Computed properties of FrAgHgS2 (I-4m2)

This crystal was modelled from FrLiHgS2 (I-4m2; itself a constructed crystal) by replacing Li by Ag.

How was it computed?
Our DFT code relaxed the cell in r2SCAN, with our DFT code's soft PAW datasets, plane waves to 500 eV, Gaussian smearing of 0.02 eV. That geometry also served for the hybrid HSE06 (our DFT code) and PBEsol+SOC (VASP). A copy was also relaxed with PBEsol (our DFT code).

Computing times, on virtual CPUs of a shared AMD EPYC server
Method | k-points | One run
r2SCAN (our DFT code) | 7×7×7 | 1.8 min on 1 CPU
PBEsol (our DFT code) | 7×7×7 | 45 s on 1 CPU
PBEsol+SOC (VASP) | 7×7×7 | not given
TASK (VASP) | 7×7×7 | not given
TPSS (VASP) | 7×7×7 | not given
HSE12s (our DFT code) | 4×4×4 | 40 s on 2 CPUs
HSE06 (our DFT code) | 4×4×4 | 44 s on 2 CPUs
One run is the wall time to compute the 5-atom cell from scratch, at fixed geometry with those k-points, plus any analysis of its bands, orbitals and charges, which differs between methods.

The formation energy's elemental references include the S8 molecule.

Where are the atoms?
The crystal is tetragonal (I-4m2). Its primitive cell in POSCAR format:
FrAgHgS2
1.0
-3.0767 0 -3.0767
3.0767 0 -3.0767
-3.0767 -7.3086 0
Ag S Hg Fr
1 2 1 1
Direct
0.25 0.25 0.5
0.3558 0.6442 0.2885
0.6442 0.3558 0.7115
0.75 0.75 0.5
0 0 0

What is known of its stability?
At 0 K, r2SCAN finds a vibration that is very soft or unstable, though PBEsol finds no imaginary vibration at the zone centre.

What does the calculation predict?
Band gap (eV): r2SCAN gives 0.61, HSE06 gives 1.20, PBEsol gives 0.25, PBEsol+SOC gives 0.20
Formation energy (eV/atom): r2SCAN gives −0.582, PBEsol gives −0.480
Volume per atom (Å³): r2SCAN gives 27.67, PBEsol gives 26.12
Bulk modulus (GPa): PBEsol gives 31
Harmonic-mean electron mass (m_e): r2SCAN gives 0.172
Harmonic-mean hole mass (m_e): r2SCAN gives 0.54

In r2SCAN the gap is direct; the valence edge is mainly S p. TASK in the program VASP disagrees on the harmonic-mean hole mass, giving 0.86 m_e.